Relaxed structures: V3C2F

Biaxial strain was applied to V3C2F in the (001) plane. Positive strain is tensile. Indices refer to the conventional cell of the ordered crystal (P-4m2). The atoms and the rest of the lattice relaxed, so that the only stress is the imposed one.

V3C2F (P-4m2), -2.4% biaxial strain in the (001) plane, spin-polarized, relaxed in PBE (VASP):
{"group": "P-4m2", "cell": {"a": 2.711, "c": 8.236}, "sites": [["C", "2g", 0, 0.5, 0.3115], ["F", "1a", 0, 0, 0], ["V", "1d", 0, 0, 0.5], ["V", "2g", 0, 0.5, 0.7878]]}

V3C2F (P-4m2), -1.2% biaxial strain in the (001) plane, spin-polarized, relaxed in PBE (VASP):
{"group": "P-4m2", "cell": {"a": 2.744, "c": 8.156}, "sites": [["C", "2g", 0, 0.5, 0.312], ["F", "1a", 0, 0, 0], ["V", "1d", 0, 0, 0.5], ["V", "2g", 0, 0.5, 0.7867]]}

V3C2F (P-4m2), +1.2% biaxial strain in the (001) plane, spin-polarized, relaxed in PBE (VASP):
{"group": "P-4m2", "cell": {"a": 2.811, "c": 8.012}, "sites": [["C", "2g", 0, 0.5, 0.3125], ["F", "1a", 0, 0, 0], ["V", "1d", 0, 0, 0.5], ["V", "2g", 0, 0.5, 0.7845]]}

V3C2F (P-4m2), +2.4% biaxial strain in the (001) plane, spin-polarized, relaxed in PBE (VASP):
{"group": "P-4m2", "cell": {"a": 2.844, "c": 7.942}, "sites": [["C", "2g", 0, 0.5, 0.3127], ["F", "1a", 0, 0, 0], ["V", "1d", 0, 0, 0.5], ["V", "2g", 0, 0.5, 0.7832]]}

V3C2F (P-4m2), +2.4% biaxial strain in the (001) plane, other dimensions held, spin-polarized, relaxed in PBE (VASP):
{"group": "P-4m2", "cell": {"a": 2.844, "c": 8.083}, "sites": [["C", "2g", 0, 0.5, 0.314], ["F", "1a", 0, 0, 0], ["V", "1d", 0, 0, 0.5], ["V", "2g", 0, 0.5, 0.7812]]}
